Relaxed structures from a DFT study of the etch step (*O)SiF3 + H2O(g) → *OH + SiF3(OH)(g) (H2O breaking the last Si-O back bond; once the site has reacted with 2 HF) on α-cristobalite SiO2(101) with 4.9 F per nm²

They can include metastable forms, forms that only their symmetry keeps from distorting, and reference structures, such as a clean host or a free molecule. Many lattices were held, and may come from another functional. Learned potentials proposed many of the starting structures, and made any amorphous part.

A slab (7 F, 11 H, 56 O and 31 Si atoms), relaxed in r2SCAN+rVV10 with the first 40 atoms held:
105
Lattice="12.8567 0 0 -2.0524 12.6918 0 0 0 25" pbc="T T F"
H 7.08 2.814 6
H 3.353 5.987 6
H -0.375 9.16 6
H 8.755 12.333 6
H 1.73 0.184 6.474
H 10.859 3.357 6.474
H 7.132 6.53 6.474
H 3.405 9.703 6.474
O 5.86 1.102 7.332
O 2.133 4.275 7.332
O 11.262 7.448 7.332
O 7.535 10.621 7.332
Si 6.589 2.542 7.355
Si 2.862 5.715 7.355
Si -0.866 8.888 7.355
Si 8.264 12.061 7.355
Si 2.254 0.295 7.843
O 9.267 0.518 7.774
Si 11.383 3.467 7.843
O 5.539 3.691 7.774
Si 7.656 6.64 7.843
O 1.812 6.864 7.774
Si 3.929 9.813 7.843
O 10.941 10.037 7.774
O 0 2.816 7.898
O 9.129 5.989 7.898
O 5.402 9.162 7.898
O 1.675 12.335 7.898
Si 5.232 0.017 8.345
O 2.383 1.84 8.29
Si 1.505 3.19 8.345
O 11.512 5.013 8.29
Si 10.634 6.363 8.345
O 7.785 8.186 8.29
Si 6.907 9.536 8.345
O 4.058 11.358 8.29
O 7.806 2.577 8.414
O 4.078 5.75 8.414
O 0.351 8.923 8.414
O 9.481 12.096 8.414
Si 5.377 4.893 8.844
Si 1.65 8.066 8.844
Si 10.779 11.238 8.846
Si 9.102 1.715 8.851
O 10.407 2.667 8.866
O 6.679 5.849 8.865
O 2.955 9.02 8.865
O -0.774 12.193 8.864
O 5.271 0.63 9.844
O 1.53 3.839 9.824
O 10.666 7.028 9.818
O 6.99 10.137 9.836
O 8.882 1.101 10.338
O 5.179 4.303 10.332
O 1.443 7.477 10.33
O 10.57 10.661 10.337
H 5.57 12.011 10.972
Si 4.63 0.435 11.322
O 0.126 2.235 11.322
Si 0.925 3.638 11.306
O 9.151 5.511 11.292
Si 10.032 6.863 11.291
Si 6.312 9.977 11.293
O 1.744 11.737 11.301
O 5.482 8.597 11.38
O 5.272 11.219 11.447
O 3.653 1.68 11.642
O 9.066 8.108 11.633
O -0.083 4.849 11.655
Si 9.472 1.441 11.83
Si 5.743 4.529 11.832
Si 1.993 7.703 11.835
Si -1.737 10.898 11.84
O 10.91 0.725 11.99
O 9.693 3.044 11.961
O 7.204 3.857 11.982
O 3.449 7.024 11.991
O -0.293 10.196 11.999
O 5.884 6.104 12.17
O 2.143 9.276 12.173
O -1.565 12.47 12.167
Si 12.439 1.098 12.325
Si 8.732 4.297 12.256
Si 4.968 7.415 12.346
Si 1.233 10.595 12.317
O 2.12 3.66 12.392
O 11.21 6.816 12.392
O 7.46 10.021 12.422
O 5.771 0.426 12.478
H 4.233 12.288 12.492
Si 3.447 2.826 12.763
O 4.722 3.807 12.846
Si -0.307 6.002 12.764
O 0.956 6.996 12.843
Si 8.817 9.226 12.773
H 7.543 1.079 12.922
O 10.069 10.232 12.863
O 8.487 0.862 12.953
F 12.565 1.635 13.798
F 8.896 4.754 13.753
F 5.071 7.914 13.834
F 1.359 11.138 13.788
F 3.255 2.168 14.172
F -0.491 5.349 14.177
F 8.646 8.531 14.168

A slab (7 F, 11 H, 56 O and 31 Si atoms), relaxed in r2SCAN+rVV10 with the first 40 atoms held:
105
Lattice="12.8567 0 0 -2.0524 12.6918 0 0 0 25" pbc="T T F"
H 7.08 2.814 6
H 3.353 5.987 6
H -0.375 9.16 6
H 8.755 12.333 6
H 1.73 0.184 6.474
H 10.859 3.357 6.474
H 7.132 6.53 6.474
H 3.405 9.703 6.474
O 5.86 1.102 7.332
O 2.133 4.275 7.332
O 11.262 7.448 7.332
O 7.535 10.621 7.332
Si 6.589 2.542 7.355
Si 2.862 5.715 7.355
Si -0.866 8.888 7.355
Si 8.264 12.061 7.355
Si 2.254 0.295 7.843
O 9.267 0.518 7.774
Si 11.383 3.467 7.843
O 5.539 3.691 7.774
Si 7.656 6.64 7.843
O 1.812 6.864 7.774
Si 3.929 9.813 7.843
O 10.941 10.037 7.774
O 0 2.816 7.898
O 9.129 5.989 7.898
O 5.402 9.162 7.898
O 1.675 12.335 7.898
Si 5.232 0.017 8.345
O 2.383 1.84 8.29
Si 1.505 3.19 8.345
O 11.512 5.013 8.29
Si 10.634 6.363 8.345
O 7.785 8.186 8.29
Si 6.907 9.536 8.345
O 4.058 11.358 8.29
O 7.806 2.577 8.414
O 4.078 5.75 8.414
O 0.351 8.923 8.414
O 9.481 12.096 8.414
Si 5.378 4.89 8.848
Si 1.65 8.066 8.841
Si 10.78 11.239 8.844
Si 9.103 1.714 8.855
O 10.406 2.674 8.862
O 6.68 5.846 8.867
O 2.957 9.021 8.875
O -0.773 12.193 8.867
O 5.242 0.649 9.83
O 1.543 3.831 9.829
O 10.67 7.014 9.825
O 6.917 10.163 9.836
O 8.91 1.114 10.337
O 5.178 4.292 10.336
O 1.453 7.465 10.326
O 10.588 10.637 10.328
O 5.766 8.259 11.235
Si 4.701 0.343 11.323
O 0.24 2.146 11.33
Si 1.001 3.569 11.325
O 9.298 5.381 11.316
Si 10.099 6.781 11.316
Si 6.331 9.781 11.29
O 1.887 11.598 11.269
O -0.021 4.747 11.736
O 9.088 7.974 11.71
H 4.213 10.226 11.705
O 5.047 10.719 11.675
Si 9.54 1.32 11.821
O 3.633 1.469 11.759
Si 5.806 4.366 11.826
Si 2.075 7.628 11.808
Si -1.681 10.822 11.823
O 11 0.623 11.892
O 7.291 3.736 11.857
O 3.542 6.957 11.877
O -0.227 10.11 11.93
O 9.759 2.913 12.087
O 2.246 9.201 12.183
H 4.467 12.258 12.248
O -1.485 12.381 12.194
Si 12.504 1.008 12.304
Si 8.792 4.18 12.259
O 5.915 5.896 12.33
Si 5.073 7.254 12.289
Si 1.29 10.507 12.29
O 5.916 0.329 12.39
O 2.234 3.594 12.369
O 11.319 6.781 12.375
O 7.51 9.958 12.371
Si 3.494 2.689 12.804
O 4.847 3.555 12.829
Si -0.223 5.95 12.793
O 1.073 6.91 12.84
Si 8.854 9.161 12.781
O 10.136 10.132 12.84
O 8.615 0.634 12.939
H 7.683 0.892 12.983
F 5.102 7.94 13.707
F 12.563 1.547 13.781
F 8.818 4.677 13.752
F 1.369 11.064 13.758
F 3.246 2.137 14.25
F -0.426 5.37 14.235
F 8.651 8.549 14.211

A slab (7 F, 11 H, 56 O and 31 Si atoms), relaxed in r2SCAN+rVV10 with the first 40 atoms held:
105
Lattice="12.8567 0 0 -2.0524 12.6918 0 0 0 25" pbc="T T F"
H 7.08 2.814 6
H 3.353 5.987 6
H -0.375 9.16 6
H 8.755 12.333 6
H 1.73 0.184 6.474
H 10.859 3.357 6.474
H 7.132 6.53 6.474
H 3.405 9.703 6.474
O 5.86 1.102 7.332
O 2.133 4.275 7.332
O 11.262 7.448 7.332
O 7.535 10.621 7.332
Si 6.589 2.542 7.355
Si 2.862 5.715 7.355
Si -0.866 8.888 7.355
Si 8.264 12.061 7.355
Si 2.254 0.295 7.843
O 9.267 0.518 7.774
Si 11.383 3.467 7.843
O 5.539 3.691 7.774
Si 7.656 6.64 7.843
O 1.812 6.864 7.774
Si 3.929 9.813 7.843
O 10.941 10.037 7.774
O 0 2.816 7.898
O 9.129 5.989 7.898
O 5.402 9.162 7.898
O 1.675 12.335 7.898
Si 5.232 0.017 8.345
O 2.383 1.84 8.29
Si 1.505 3.19 8.345
O 11.512 5.013 8.29
Si 10.634 6.363 8.345
O 7.785 8.186 8.29
Si 6.907 9.536 8.345
O 4.058 11.358 8.29
O 7.806 2.577 8.414
O 4.078 5.75 8.414
O 0.351 8.923 8.414
O 9.481 12.096 8.414
Si 9.102 1.718 8.845
Si 5.377 4.892 8.845
Si 1.651 8.066 8.844
Si 10.78 11.238 8.844
O 10.407 2.673 8.867
O 6.683 5.843 8.867
O 2.956 9.017 8.867
O -0.775 12.194 8.867
O 5.269 0.641 9.839
O 1.53 3.828 9.829
O 10.66 7.003 9.83
O 6.948 10.157 9.832
O 8.902 1.133 10.338
O 5.168 4.298 10.33
O 1.443 7.476 10.331
O 10.577 10.646 10.33
Si 4.653 0.387 11.313
O 0.172 2.163 11.316
Si 0.951 3.581 11.313
O 9.274 5.382 11.331
Si 10.078 6.785 11.317
O 5.729 8.342 11.273
Si 6.326 9.855 11.29
O 1.837 11.648 11.299
O 5.155 10.932 11.527
O 3.538 1.534 11.621
O -0.083 4.76 11.692
O 9.065 7.981 11.697
Si 9.511 1.353 11.811
Si 5.755 4.406 11.832
Si 2.045 7.65 11.822
Si -1.699 10.834 11.828
O 7.24 3.767 11.896
O 3.516 6.99 11.9
O 10.953 0.647 11.966
O -0.248 10.142 11.952
O 9.7 2.924 12.159
O 2.177 9.205 12.231
O -1.53 12.398 12.201
Si 12.48 1.03 12.315
Si 8.738 4.211 12.29
O 5.879 5.942 12.313
Si 5.042 7.313 12.299
Si 1.275 10.536 12.312
H 6.683 0.623 12.399
O 2.152 3.605 12.39
O 11.286 6.792 12.388
O 7.499 9.969 12.405
H 4.858 11.176 12.408
O 5.731 0.452 12.504
Si 3.438 2.692 12.741
O 8.423 0.668 12.813
O 4.769 3.595 12.808
Si -0.254 5.946 12.775
O 1.048 6.888 12.834
Si 8.841 9.158 12.781
O 10.118 10.136 12.842
F 5.087 7.955 13.74
H 8.608 0.667 13.757
F 12.557 1.578 13.791
F 8.775 4.716 13.781
F 1.344 11.096 13.782
F 3.22 2.064 14.163
F -0.46 5.329 14.203
F 8.658 8.533 14.21
